Relaxed structures from a DFT study of the hcp Ru(0001) / 14.3 O atoms per nm² / CsCl-type RuAl(110) junction

They can include metastable forms and reference structures, such as a clean host or a free molecule. Learned potentials proposed many of the starting structures, and made any amorphous part.

The stack (Al43O14Ru120), relaxed in r2SCAN under constraints:
177
Lattice="7.231 0 0 2.4955 13.5281 0 0 0 35" pbc="T T F"
Ru 4.129 0.6 6.5
Ru 6.705 1.501 6.5
Ru 2.051 2.403 6.5
Ru 4.628 3.305 6.5
Ru 7.204 4.207 6.5
Ru 2.55 5.109 6.5
Ru 5.127 6.011 6.5
Ru 7.704 6.913 6.5
Ru 3.049 7.815 6.5
Ru 5.626 8.716 6.5
Ru 8.203 9.618 6.5
Ru 3.548 10.52 6.5
Ru 6.125 11.422 6.5
Ru 8.702 12.324 6.5
Ru 4.048 13.226 6.5
Ru 7.23 0.002 8.614
Ru 2.576 0.903 8.614
Ru 5.153 1.805 8.614
Ru 7.73 2.707 8.614
Ru 3.075 3.609 8.614
Ru 5.652 4.511 8.614
Ru 8.229 5.413 8.614
Ru 3.574 6.315 8.614
Ru 6.151 7.217 8.614
Ru 8.728 8.118 8.614
Ru 4.073 9.02 8.614
Ru 6.65 9.922 8.614
Ru 9.227 10.824 8.614
Ru 4.573 11.726 8.614
Ru 7.149 12.628 8.614
Ru 6.713 1.495 10.74
Ru 2.055 2.394 10.742
Ru 4.627 3.297 10.732
Ru 7.204 4.198 10.729
Ru 2.546 5.096 10.715
Ru 5.115 6.006 10.714
Ru 7.696 6.912 10.686
Ru 3.044 7.816 10.713
Ru 5.623 8.725 10.719
Ru 8.207 9.632 10.727
Ru 3.553 10.534 10.72
Ru 6.132 11.435 10.746
Ru 8.705 12.336 10.73
Ru 4.057 13.23 10.748
Ru 4.13 0.598 10.754
Ru 5.638 4.51 12.829
Ru 8.212 5.428 12.811
Ru 3.564 6.305 12.816
Ru 6.139 7.186 12.8
Ru 8.695 8.11 12.812
Ru 4.045 9.025 12.828
Ru 0.028 -0.001 12.899
Ru 2.596 0.891 12.903
Ru 5.166 1.806 12.875
Ru 0.504 2.709 12.887
Ru 3.077 3.615 12.866
Ru 6.658 9.935 12.851
Ru 2.004 10.842 12.855
Ru 4.602 11.74 12.891
Ru 7.18 12.636 12.909
Ru 4.174 0.636 14.944
Ru 6.71 1.491 14.912
Ru 2.111 2.408 14.912
Ru 4.638 3.311 14.917
Ru 2.5 5.117 14.933
Ru 7.655 6.897 14.917
Ru 2.987 7.804 14.892
Ru 5.548 8.607 14.851
Ru 8.323 9.595 14.902
Ru 3.557 10.541 14.887
Ru 6.144 11.511 14.944
Ru 8.766 12.321 14.94
Ru 4.098 13.209 14.947
Ru 7.186 4.253 14.951
Ru 5.092 6.006 14.971
Ru 6.718 9.7 16.699
Al 3.974 8.792 16.985
O 6.284 11.59 17.05
O 6.869 1.392 17.095
Al 7.652 2.998 17.05
Al 3.137 3.904 17.149
Ru 5.53 4.535 17.06
Ru 8.126 5.575 17.148
Ru 3.501 6.344 17.052
Ru 6.033 7.221 17.079
Ru 8.586 8.15 17.117
O 3.753 10.555 17.098
O 8.887 12.255 17.149
O 4.202 13.166 17.148
O 4.303 0.646 17.155
O 2.15 2.363 17.233
Al 2.743 0.764 18.071
Al 5.4 1.767 18.092
Al 2.238 10.773 18.106
Al 4.818 11.626 18.188
Al 7.388 12.595 18.162
Al 2.702 13.467 18.191
O 5.885 0.307 19.141
Ru 5.025 5.954 19.123
Ru 7.045 4.346 19.192
Ru 2.563 8.052 19.239
O 5.679 10.29 19.194
O 8.067 11.151 19.239
O 3.296 11.89 19.162
O 5.844 12.848 19.16
O 1.233 1.048 19.263
O 3.511 1.869 19.313
Ru 2.36 5.331 19.306
Ru 7.331 6.886 19.343
Al 7.353 9.468 19.251
Al 1.873 2.794 19.41
Ru 4.845 8.47 19.411
Ru 4.573 3.578 19.506
Al 5.899 12.832 21.081
Al 1.08 0.996 21.227
Al 8.275 11.153 21.223
Ru 5.828 10.255 21.345
Ru 5.867 0.164 21.423
Ru 3.578 1.876 21.426
Al 5.99 2.708 21.43
Ru 5.972 5.229 21.398
Ru 3.604 6.914 21.369
Ru 8.396 8.598 21.363
Ru 3.466 11.986 21.419
Ru 1.077 3.578 21.509
Al 1.184 6.076 21.511
Al 6.01 7.725 21.543
Al 3.484 9.45 21.493
Al 3.472 4.44 21.569
Ru 2.271 0.128 23.425
Ru 7.154 12.026 23.421
Ru 7.139 1.822 23.512
Al 7.143 9.484 23.538
Ru 2.305 10.344 23.512
Al 4.755 11.138 23.543
Al 4.696 1.013 23.575
Al 2.328 2.674 23.576
Ru 4.745 3.539 23.552
Al 7.135 4.387 23.616
Ru 2.329 5.246 23.596
Al 4.745 6.084 23.582
Ru 7.171 6.927 23.569
Al 2.347 7.786 23.562
Ru 4.741 8.616 23.557
Al 9.574 12.848 23.566
Ru 5.9 0.16 25.664
Al 1.084 1.006 25.664
Ru 3.5 1.851 25.664
Al 5.916 2.697 25.664
Ru 1.1 3.542 25.664
Al 3.516 4.388 25.664
Ru 5.932 5.233 25.664
Al 8.347 6.079 25.664
Ru 3.532 6.924 25.664
Al 5.948 7.77 25.664
Ru 8.363 8.615 25.664
Al 3.548 9.461 25.664
Ru 5.964 10.306 25.664
Al 8.379 11.152 25.664
Ru 3.564 11.997 25.664
Al 5.979 12.843 25.664
Ru 2.284 0.16 27.796
Al 4.7 1.006 27.796
Ru 7.115 1.851 27.796
Al 2.3 2.697 27.796
Ru 4.716 3.542 27.796
Al 7.131 4.388 27.796
Ru 2.316 5.233 27.796
Al 4.732 6.079 27.796
Ru 7.147 6.924 27.796
Al 2.332 7.77 27.796
Ru 4.748 8.615 27.796
Al 7.163 9.461 27.796
Ru 2.348 10.306 27.796
Al 4.764 11.152 27.796
Ru 7.179 11.997 27.796
Al 9.595 12.843 27.796

The stack (Al42O14Ru119), relaxed in r2SCAN under constraints:
175
Lattice="7.231 0 0 2.4955 13.5281 0 0 0 35" pbc="T T F"
Ru 4.129 0.6 6.5
Ru 6.705 1.501 6.5
Ru 2.051 2.403 6.5
Ru 4.628 3.305 6.5
Ru 7.204 4.207 6.5
Ru 2.55 5.109 6.5
Ru 5.127 6.011 6.5
Ru 7.704 6.913 6.5
Ru 3.049 7.815 6.5
Ru 5.626 8.716 6.5
Ru 8.203 9.618 6.5
Ru 3.548 10.52 6.5
Ru 6.125 11.422 6.5
Ru 8.702 12.324 6.5
Ru 4.048 13.226 6.5
Ru 7.23 0.002 8.614
Ru 2.576 0.903 8.614
Ru 5.153 1.805 8.614
Ru 7.73 2.707 8.614
Ru 3.075 3.609 8.614
Ru 5.652 4.511 8.614
Ru 8.229 5.413 8.614
Ru 3.574 6.315 8.614
Ru 6.151 7.217 8.614
Ru 8.728 8.118 8.614
Ru 4.073 9.02 8.614
Ru 6.65 9.922 8.614
Ru 9.227 10.824 8.614
Ru 4.573 11.726 8.614
Ru 7.149 12.628 8.614
Ru 6.711 1.494 10.744
Ru 2.054 2.391 10.744
Ru 4.629 3.296 10.732
Ru 7.205 4.197 10.728
Ru 2.549 5.096 10.714
Ru 5.117 6.003 10.718
Ru 7.7 6.91 10.688
Ru 3.049 7.814 10.712
Ru 5.623 8.721 10.714
Ru 8.208 9.629 10.73
Ru 3.553 10.531 10.717
Ru 8.706 12.334 10.731
Ru 4.129 0.596 10.754
Ru 6.13 11.434 10.751
Ru 4.053 13.228 10.751
Ru 5.646 4.504 12.831
Ru 8.214 5.408 12.817
Ru 3.564 6.315 12.828
Ru 6.144 7.195 12.804
Ru 8.715 8.104 12.813
Ru 4.05 9.02 12.82
Ru 6.654 9.923 12.847
Ru 0.023 0 12.905
Ru 2.594 0.883 12.898
Ru 5.163 1.804 12.877
Ru 0.5 2.707 12.887
Ru 3.084 3.61 12.863
Ru 2.013 10.837 12.857
Ru 4.582 11.73 12.894
Ru 7.179 12.632 12.9
Ru 5.536 8.619 14.847
Ru 4.169 0.62 14.938
Ru 6.702 1.505 14.924
Ru 2.1 2.399 14.899
Ru 4.646 3.321 14.923
Ru 2.5 5.111 14.914
Ru 7.688 6.88 14.892
Ru 3.02 7.84 14.924
Ru 8.332 9.579 14.896
Ru 3.561 10.474 14.91
Ru 6.125 11.514 14.921
Ru 8.755 12.315 14.93
Ru 7.183 4.225 14.976
Ru 5.115 5.997 14.958
Ru 4.087 13.212 14.95
Ru 6.715 9.725 16.68
Ru 3.523 6.443 16.989
Ru 6.108 7.242 16.976
O 6.223 11.603 16.997
O 4.24 0.633 17.11
O 6.805 1.427 17.109
O 2.152 2.367 17.09
Al 3.086 3.921 17.112
Ru 5.517 4.571 17.087
Ru 8.147 5.547 17.145
Ru 8.575 8.122 17.073
O 3.707 10.43 17.093
O 8.841 12.254 17.102
O 4.169 13.188 17.123
Al 7.69 2.974 17.183
Al 4.369 8.882 17.857
Al 2.147 10.735 18.023
Al 2.658 0.901 18.117
Al 5.301 1.737 18.108
Al 4.745 11.65 18.125
Al 7.317 12.608 18.097
Al 2.668 13.465 18.168
O 5.41 10.052 18.938
O 5.849 0.269 19.109
O 7.932 11.101 19.143
O 3.206 11.853 19.097
O 5.789 12.837 19.126
O 1.202 1.022 19.21
O 3.774 1.899 19.183
Ru 6.921 4.412 19.183
Ru 4.831 6.409 19.173
Ru 2.58 7.93 19.248
Al 7.121 9.441 19.234
Ru 2.354 5.377 19.253
Ru 7.35 6.88 19.267
Ru 4.381 3.804 19.416
Al 1.084 1.121 21.005
Al 5.879 12.926 21.008
Al 8.234 11.2 21.099
Ru 1.09 3.637 21.215
Ru 5.845 0.223 21.342
Ru 3.562 1.984 21.259
Al 5.951 2.819 21.344
Ru 5.88 5.342 21.321
Ru 8.315 8.651 21.288
Al 3.432 9.519 21.301
Ru 5.796 10.373 21.349
Ru 3.427 12.042 21.326
Ru 3.533 7.005 21.375
Al 5.921 7.845 21.352
Al 8.341 6.126 21.455
Al 3.436 4.509 21.551
Ru 2.21 0.212 23.274
Ru 7.1 12.082 23.327
Ru 7.086 1.869 23.371
Al 2.255 2.75 23.445
Ru 4.67 8.681 23.434
Ru 2.254 10.4 23.389
Al 4.625 1.084 23.454
Ru 4.698 3.604 23.466
Al 7.106 4.422 23.456
Ru 2.255 5.315 23.505
Al 4.689 6.142 23.52
Ru 7.08 6.988 23.452
Al 2.257 7.866 23.495
Al 7.088 9.541 23.458
Al 4.685 11.221 23.475
Al 9.522 12.9 23.475
Ru 5.838 0.227 25.556
Al 1.023 1.073 25.556
Ru 3.439 1.918 25.556
Al 5.854 2.764 25.556
Ru 1.039 3.609 25.556
Al 3.455 4.455 25.556
Ru 5.87 5.3 25.556
Al 8.286 6.146 25.556
Ru 3.471 6.991 25.556
Al 5.886 7.837 25.556
Ru 8.302 8.682 25.556
Al 3.487 9.528 25.556
Ru 5.902 10.373 25.556
Al 8.318 11.219 25.556
Ru 3.503 12.064 25.556
Al 5.918 12.91 25.556
Ru 2.223 0.227 27.688
Al 4.639 1.073 27.688
Ru 7.054 1.918 27.688
Al 2.239 2.764 27.688
Ru 4.655 3.609 27.688
Al 7.07 4.455 27.688
Ru 2.255 5.3 27.688
Al 4.671 6.146 27.688
Ru 7.086 6.991 27.688
Al 2.271 7.837 27.688
Ru 4.687 8.682 27.688
Al 7.102 9.528 27.688
Ru 2.287 10.373 27.688
Al 4.702 11.219 27.688
Ru 7.118 12.064 27.688
Al 9.534 12.91 27.688

The stack (Al43O14Ru119, net moment 0.4 μB), relaxed in r2SCAN under constraints:
176
Lattice="7.231 0 0 2.4955 13.5281 0 0 0 35" pbc="T T F"
Ru 4.129 0.6 6.5
Ru 6.705 1.501 6.5
Ru 2.051 2.403 6.5
Ru 4.628 3.305 6.5
Ru 7.204 4.207 6.5
Ru 2.55 5.109 6.5
Ru 5.127 6.011 6.5
Ru 7.704 6.913 6.5
Ru 3.049 7.815 6.5
Ru 5.626 8.716 6.5
Ru 8.203 9.618 6.5
Ru 3.548 10.52 6.5
Ru 6.125 11.422 6.5
Ru 8.702 12.324 6.5
Ru 4.048 13.226 6.5
Ru 7.23 0.002 8.614
Ru 2.576 0.903 8.614
Ru 5.153 1.805 8.614
Ru 7.73 2.707 8.614
Ru 3.075 3.609 8.614
Ru 5.652 4.511 8.614
Ru 8.229 5.413 8.614
Ru 3.574 6.315 8.614
Ru 6.151 7.217 8.614
Ru 8.728 8.118 8.614
Ru 4.073 9.02 8.614
Ru 6.65 9.922 8.614
Ru 9.227 10.824 8.614
Ru 4.573 11.726 8.614
Ru 7.149 12.628 8.614
Ru 4.13 0.602 10.745
Ru 6.712 1.499 10.748
Ru 4.625 3.295 10.733
Ru 7.203 4.193 10.727
Ru 2.546 5.093 10.713
Ru 5.118 6.004 10.707
Ru 7.702 6.906 10.692
Ru 3.048 7.815 10.707
Ru 5.622 8.72 10.709
Ru 8.209 9.632 10.724
Ru 3.558 10.535 10.726
Ru 6.13 11.439 10.742
Ru 8.706 12.337 10.74
Ru 4.052 13.236 10.749
Ru 2.052 2.398 10.752
Ru 5.63 4.507 12.833
Ru 8.213 5.421 12.831
Ru 3.561 6.321 12.82
Ru 6.153 7.194 12.787
Ru 8.72 8.094 12.793
Ru 4.037 9.02 12.817
Ru 6.651 9.929 12.838
Ru 2.026 10.85 12.844
Ru 2.589 0.897 12.916
Ru 5.151 1.81 12.895
Ru 0.515 2.699 12.917
Ru 3.08 3.602 12.872
Ru 4.578 11.731 12.883
Ru 7.18 12.636 12.889
Ru 2.517 13.521 12.901
Ru 5.558 8.64 14.816
Ru 8.305 9.572 14.823
Ru 4.165 0.587 14.944
Ru 6.685 1.46 14.929
Ru 2.509 5.164 14.895
Ru 5.107 6.036 14.927
Ru 7.683 6.926 14.927
Ru 2.99 7.851 14.937
Ru 3.581 10.46 14.909
Ru 6.143 11.455 14.872
Ru 8.741 12.279 14.928
Ru 4.077 13.186 14.945
Ru 2.098 2.404 15.001
Ru 4.653 3.303 14.959
Ru 7.156 4.256 14.953
Al 6.743 9.691 16.67
Al 7.565 2.907 17.018
Ru 3.086 3.895 17.002
Ru 3.498 6.372 17.008
Ru 6.081 7.204 17.014
O 6.249 11.358 17.042
O 4.241 0.486 17.141
O 6.748 1.315 17.132
Ru 5.496 4.642 17.072
Ru 8.198 5.516 17.093
Ru 8.57 8.158 17.144
O 3.742 10.313 17.112
O 8.836 12.13 17.118
O 4.142 13.016 17.13
O 1.998 2.162 17.279
Al 4.354 8.762 17.905
Al 2.153 10.588 18.016
Al 2.689 0.606 18.059
Al 7.321 12.427 18.117
Al 5.273 1.609 18.169
Al 4.751 11.468 18.159
Al 2.638 13.336 18.172
O 5.428 9.895 18.998
O 5.819 0.133 19.137
Ru 7.014 4.242 19.104
O 3.202 11.736 19.114
O 5.782 12.675 19.131
O 3.555 1.774 19.234
Ru 2.369 5.23 19.234
Ru 4.852 6.268 19.211
O 7.934 10.945 19.162
O 1.211 0.896 19.265
Al 1.85 2.68 19.276
Ru 7.388 6.719 19.266
Ru 2.602 7.784 19.314
Al 7.147 9.264 19.269
Ru 4.509 3.638 19.358
Al 8.217 11.018 21.115
Al 5.849 12.737 21.057
Al 1.063 0.899 21.187
Al 5.943 2.64 21.315
Ru 5.911 5.157 21.313
Ru 8.325 8.478 21.337
Al 3.442 9.334 21.35
Ru 5.832 0.033 21.384
Ru 3.558 1.781 21.355
Ru 1.048 3.468 21.416
Ru 3.556 6.814 21.414
Al 5.94 7.661 21.386
Ru 5.795 10.195 21.377
Ru 3.399 11.859 21.355
Al 3.438 4.316 21.515
Al 1.124 5.956 21.479
Ru 2.224 0.021 23.367
Ru 7.071 1.706 23.42
Ru 2.254 10.227 23.429
Ru 7.109 11.9 23.363
Al 4.632 0.896 23.523
Al 2.265 2.561 23.507
Ru 4.691 3.416 23.487
Al 7.081 4.269 23.538
Ru 2.274 5.134 23.538
Al 4.706 5.949 23.55
Ru 7.09 6.815 23.493
Al 2.265 7.683 23.541
Ru 4.674 8.496 23.476
Al 7.086 9.361 23.499
Al 4.688 11.036 23.513
Al 9.534 12.732 23.532
Ru 5.842 0.046 25.604
Al 1.027 0.892 25.604
Ru 3.443 1.737 25.604
Al 5.858 2.583 25.604
Ru 1.043 3.428 25.604
Al 3.459 4.274 25.604
Ru 5.874 5.119 25.604
Al 8.29 5.965 25.604
Ru 3.475 6.81 25.604
Al 5.89 7.656 25.604
Ru 8.306 8.501 25.604
Al 3.491 9.347 25.604
Ru 5.906 10.192 25.604
Al 8.322 11.038 25.604
Ru 3.507 11.883 25.604
Al 5.922 12.729 25.604
Ru 2.227 0.046 27.735
Al 4.643 0.892 27.735
Ru 7.058 1.737 27.735
Al 2.243 2.583 27.735
Ru 4.659 3.428 27.735
Al 7.074 4.274 27.735
Ru 2.259 5.119 27.735
Al 4.675 5.965 27.735
Ru 7.09 6.81 27.735
Al 2.275 7.656 27.735
Ru 4.691 8.501 27.735
Al 7.106 9.347 27.735
Ru 2.291 10.192 27.735
Al 4.707 11.038 27.735
Ru 7.122 11.883 27.735
Al 9.538 12.729 27.735

The stack (Al43O14Ru119, net moment 0.3 μB), relaxed in r2SCAN under constraints:
176
Lattice="7.231 0 0 2.4955 13.5281 0 0 0 35" pbc="T T F"
Ru 4.129 0.6 6.5
Ru 6.705 1.501 6.5
Ru 2.051 2.403 6.5
Ru 4.628 3.305 6.5
Ru 7.204 4.207 6.5
Ru 2.55 5.109 6.5
Ru 5.127 6.011 6.5
Ru 7.704 6.913 6.5
Ru 3.049 7.815 6.5
Ru 5.626 8.716 6.5
Ru 8.203 9.618 6.5
Ru 3.548 10.52 6.5
Ru 6.125 11.422 6.5
Ru 8.702 12.324 6.5
Ru 4.048 13.226 6.5
Ru 7.23 0.002 8.614
Ru 2.576 0.903 8.614
Ru 5.153 1.805 8.614
Ru 7.73 2.707 8.614
Ru 3.075 3.609 8.614
Ru 5.652 4.511 8.614
Ru 8.229 5.413 8.614
Ru 3.574 6.315 8.614
Ru 6.151 7.217 8.614
Ru 8.728 8.118 8.614
Ru 4.073 9.02 8.614
Ru 6.65 9.922 8.614
Ru 9.227 10.824 8.614
Ru 4.573 11.726 8.614
Ru 7.149 12.628 8.614
Ru 4.131 0.602 10.741
Ru 6.712 1.498 10.746
Ru 2.052 2.397 10.748
Ru 4.626 3.296 10.732
Ru 7.204 4.194 10.725
Ru 2.548 5.095 10.713
Ru 5.12 6.006 10.708
Ru 7.703 6.909 10.696
Ru 3.046 7.818 10.71
Ru 5.622 8.72 10.714
Ru 8.207 9.631 10.725
Ru 3.555 10.531 10.73
Ru 6.13 11.434 10.742
Ru 8.708 12.334 10.742
Ru 4.052 13.237 10.746
Ru 5.632 4.507 12.829
Ru 8.216 5.42 12.828
Ru 3.562 6.323 12.822
Ru 6.153 7.198 12.791
Ru 8.718 8.104 12.81
Ru 4.047 9.013 12.831
Ru 6.65 9.92 12.845
Ru 2.012 10.839 12.849
Ru 2.59 0.898 12.909
Ru 5.154 1.809 12.891
Ru 0.515 2.698 12.91
Ru 3.08 3.601 12.867
Ru 4.577 11.733 12.874
Ru 7.18 12.638 12.881
Ru 2.516 13.521 12.896
Ru 4.166 0.595 14.939
Ru 6.689 1.46 14.927
Ru 7.16 4.25 14.948
Ru 2.514 5.157 14.894
Ru 5.105 6.021 14.916
Ru 7.694 6.92 14.924
Ru 2.991 7.856 14.95
Ru 5.571 8.653 14.861
Ru 8.265 9.577 14.86
Ru 3.568 10.472 14.886
Ru 6.153 11.45 14.855
Ru 8.738 12.285 14.924
Ru 4.076 13.195 14.935
Ru 2.102 2.406 14.993
Ru 4.656 3.3 14.95
Al 6.66 9.717 16.811
Al 7.575 2.911 17.019
Ru 3.101 3.876 16.997
Ru 3.51 6.343 17.012
Ru 6.106 7.132 16.994
O 3.684 10.385 17.025
O 6.265 11.46 16.96
O 4.248 0.52 17.143
O 6.756 1.323 17.135
Ru 5.502 4.619 17.075
Ru 8.218 5.506 17.091
Ru 8.546 8.164 17.146
O 8.839 12.154 17.113
O 4.143 13.043 17.117
O 1.998 2.169 17.306
Al 4.245 8.742 17.62
Al 2.134 10.599 17.998
Al 2.697 0.613 18.065
Al 4.751 11.48 18.073
Al 7.328 12.456 18.101
Al 5.286 1.625 18.176
Al 2.646 13.342 18.174
O 5.542 9.788 18.569
O 5.829 0.141 19.14
Ru 7.03 4.25 19.111
O 3.228 11.712 19.087
O 5.785 12.652 19.11
O 3.566 1.773 19.247
Ru 2.392 5.232 19.236
Ru 4.888 6.26 19.204
O 7.927 10.956 19.151
O 1.222 0.887 19.278
Al 1.856 2.678 19.283
Ru 7.429 6.731 19.259
Ru 2.656 7.798 19.29
Al 7.154 9.267 19.321
Ru 4.519 3.644 19.374
Al 5.877 12.752 21.04
Al 8.286 11.037 21.109
Al 1.08 0.882 21.201
Al 5.966 2.644 21.328
Ru 5.94 5.167 21.319
Ru 8.372 8.492 21.347
Ru 3.476 11.829 21.341
Ru 5.847 0.037 21.397
Ru 3.578 1.787 21.362
Ru 1.073 3.473 21.425
Ru 3.587 6.818 21.403
Al 5.974 7.679 21.384
Al 3.505 9.332 21.354
Al 3.463 4.323 21.53
Al 1.157 5.966 21.48
Ru 5.876 10.227 21.468
Ru 2.273 0.027 23.383
Ru 7.109 1.709 23.432
Ru 2.294 10.226 23.444
Ru 7.157 11.911 23.377
Al 4.672 0.908 23.531
Al 2.299 2.567 23.517
Ru 4.726 3.425 23.498
Al 7.114 4.274 23.547
Ru 2.307 5.14 23.548
Ru 7.124 6.818 23.498
Al 2.304 7.685 23.545
Ru 4.713 8.497 23.488
Al 7.135 9.356 23.531
Al 4.714 11.044 23.549
Al 2.354 12.731 23.515
Al 4.738 5.957 23.555
Ru 5.881 0.052 25.614
Al 1.066 0.898 25.614
Ru 3.482 1.743 25.614
Al 5.897 2.589 25.614
Ru 1.082 3.434 25.614
Al 3.498 4.28 25.614
Ru 5.913 5.125 25.614
Al 8.329 5.971 25.614
Ru 3.514 6.816 25.614
Al 5.929 7.662 25.614
Ru 8.345 8.507 25.614
Al 3.53 9.353 25.614
Ru 5.945 10.198 25.614
Al 8.361 11.044 25.614
Ru 3.545 11.889 25.614
Al 5.961 12.735 25.614
Ru 2.266 0.052 27.746
Al 4.681 0.898 27.746
Ru 7.097 1.743 27.746
Al 2.282 2.589 27.746
Ru 4.697 3.434 27.746
Al 7.113 4.28 27.746
Ru 2.298 5.125 27.746
Al 4.713 5.971 27.746
Ru 7.129 6.816 27.746
Al 2.314 7.662 27.746
Ru 4.729 8.507 27.746
Al 7.145 9.353 27.746
Ru 2.33 10.198 27.746
Al 4.745 11.044 27.746
Ru 7.161 11.889 27.746
Al 9.577 12.735 27.746

The stack (Al42O14Ru118, net moment 0.3 μB), relaxed in r2SCAN under constraints:
174
Lattice="7.231 0 0 2.4955 13.5281 0 0 0 35" pbc="T T F"
Ru 4.129 0.6 6.5
Ru 6.705 1.501 6.5
Ru 2.051 2.403 6.5
Ru 4.628 3.305 6.5
Ru 7.204 4.207 6.5
Ru 2.55 5.109 6.5
Ru 5.127 6.011 6.5
Ru 7.704 6.913 6.5
Ru 3.049 7.815 6.5
Ru 5.626 8.716 6.5
Ru 8.203 9.618 6.5
Ru 3.548 10.52 6.5
Ru 6.125 11.422 6.5
Ru 8.702 12.324 6.5
Ru 4.048 13.226 6.5
Ru 7.23 0.002 8.614
Ru 2.576 0.903 8.614
Ru 5.153 1.805 8.614
Ru 7.73 2.707 8.614
Ru 3.075 3.609 8.614
Ru 5.652 4.511 8.614
Ru 8.229 5.413 8.614
Ru 3.574 6.315 8.614
Ru 6.151 7.217 8.614
Ru 8.728 8.118 8.614
Ru 4.073 9.02 8.614
Ru 6.65 9.922 8.614
Ru 9.227 10.824 8.614
Ru 4.573 11.726 8.614
Ru 7.149 12.628 8.614
Ru 6.709 1.494 10.744
Ru 2.054 2.393 10.74
Ru 4.63 3.295 10.736
Ru 7.202 4.196 10.726
Ru 2.547 5.098 10.715
Ru 5.122 6.004 10.714
Ru 7.698 6.913 10.707
Ru 3.046 7.824 10.706
Ru 5.627 8.725 10.712
Ru 8.205 9.63 10.724
Ru 3.555 10.534 10.734
Ru 6.129 11.437 10.744
Ru 4.13 0.596 10.75
Ru 8.706 12.333 10.752
Ru 4.053 13.227 10.754
Ru 5.649 4.509 12.837
Ru 8.209 5.41 12.814
Ru 3.555 6.315 12.798
Ru 6.136 7.217 12.818
Ru 8.707 8.129 12.822
Ru 4.07 9.021 12.837
Ru 6.662 9.929 12.832
Ru 2.592 0.893 12.899
Ru 5.168 1.795 12.882
Ru 0.499 2.704 12.872
Ru 3.078 3.604 12.862
Ru 2.007 10.824 12.863
Ru 4.595 11.73 12.891
Ru 7.163 12.624 12.904
Ru 2.512 13.526 12.911
Ru 4.162 0.605 14.927
Ru 6.721 1.534 14.935
Ru 2.06 2.392 14.909
Ru 4.66 3.333 14.923
Ru 7.184 4.206 14.946
Ru 2.503 5.119 14.917
Ru 5.067 6.023 14.898
Ru 7.677 6.915 14.91
Ru 3.022 7.818 14.879
Ru 5.642 8.717 14.876
Ru 8.212 9.61 14.912
Ru 3.573 10.494 14.885
Ru 6.167 11.359 14.919
Ru 8.731 12.279 14.92
Ru 4.087 13.207 14.931
Ru 8.139 5.469 17.008
Ru 3.526 6.369 17.012
Ru 6.106 7.245 16.957
Ru 8.604 8.154 17.015
O 3.695 10.487 17.04
O 4.232 0.5 17.07
O 6.794 1.456 17.12
O 2.161 2.303 17.091
Al 3.129 3.829 17.059
Ru 5.597 4.666 17.051
Al 4.06 8.744 17.107
O 6.261 11.232 17.055
O 8.826 12.199 17.06
O 4.172 13.115 17.068
Al 5.243 1.626 18.048
Al 0.649 2.618 18.045
Al 2.128 10.633 17.989
Al 7.274 12.445 18.05
Al 2.635 13.398 18.04
Al 2.688 0.775 18.088
Al 6.755 9.669 18.05
Al 4.745 11.566 18.084
O 1.129 1.101 19.042
O 7.862 10.898 18.981
O 5.748 12.776 19.045
O 5.825 0.151 19.071
Ru 2.383 5.317 19.136
Ru 4.926 6.206 19.132
Ru 7.563 7.07 19.072
O 5.335 10.109 19.119
O 3.176 11.846 19.058
O 3.731 1.788 19.214
Ru 4.604 3.708 19.184
Ru 7.014 4.548 19.241
Ru 2.757 7.865 19.225
Al 5.784 10.194 20.911
Al 3.327 11.919 20.934
Al 5.824 0.131 20.981
Al 3.515 1.834 21.056
Ru 6.002 2.724 21.135
Ru 5.94 7.698 21.132
Ru 3.395 9.331 21.1
Ru 1.053 0.981 21.235
Al 1.133 3.544 21.161
Al 8.257 8.592 21.22
Ru 8.178 11.093 21.21
Ru 3.491 4.379 21.288
Ru 1.152 6.073 21.269
Ru 5.819 12.764 21.257
Al 5.915 5.227 21.381
Al 3.581 6.851 21.382
Ru 4.732 11.175 23.146
Ru 4.653 0.952 23.204
Ru 9.552 12.813 23.218
Ru 2.287 2.674 23.274
Ru 7.136 4.367 23.334
Ru 2.274 7.764 23.315
Al 4.701 8.615 23.328
Ru 7.081 9.487 23.283
Al 2.303 10.291 23.321
Al 2.222 0.168 23.391
Al 7.074 1.817 23.362
Al 4.726 3.475 23.36
Al 2.291 5.219 23.424
Ru 4.713 6.049 23.384
Al 7.094 6.946 23.37
Al 7.158 11.99 23.374
Al 5.862 0.14 25.437
Ru 1.047 0.986 25.437
Al 3.462 1.831 25.437
Ru 5.878 2.677 25.437
Al 1.063 3.522 25.437
Ru 3.478 4.368 25.437
Al 5.894 5.213 25.437
Ru 8.309 6.059 25.437
Al 3.494 6.904 25.437
Ru 5.91 7.75 25.437
Al 8.325 8.595 25.437
Ru 3.51 9.441 25.437
Al 5.926 10.286 25.437
Ru 8.341 11.132 25.437
Al 3.526 11.977 25.437
Ru 5.942 12.823 25.437
Al 2.246 0.14 27.568
Ru 4.662 0.986 27.568
Al 7.078 1.831 27.568
Ru 2.262 2.677 27.568
Al 4.678 3.522 27.568
Ru 7.094 4.368 27.568
Al 2.278 5.213 27.568
Ru 4.694 6.059 27.568
Al 7.11 6.904 27.568
Ru 2.294 7.75 27.568
Al 4.71 8.595 27.568
Ru 7.126 9.441 27.568
Al 2.31 10.286 27.568
Ru 4.726 11.132 27.568
Al 7.142 11.977 27.568
Ru 9.557 12.823 27.568
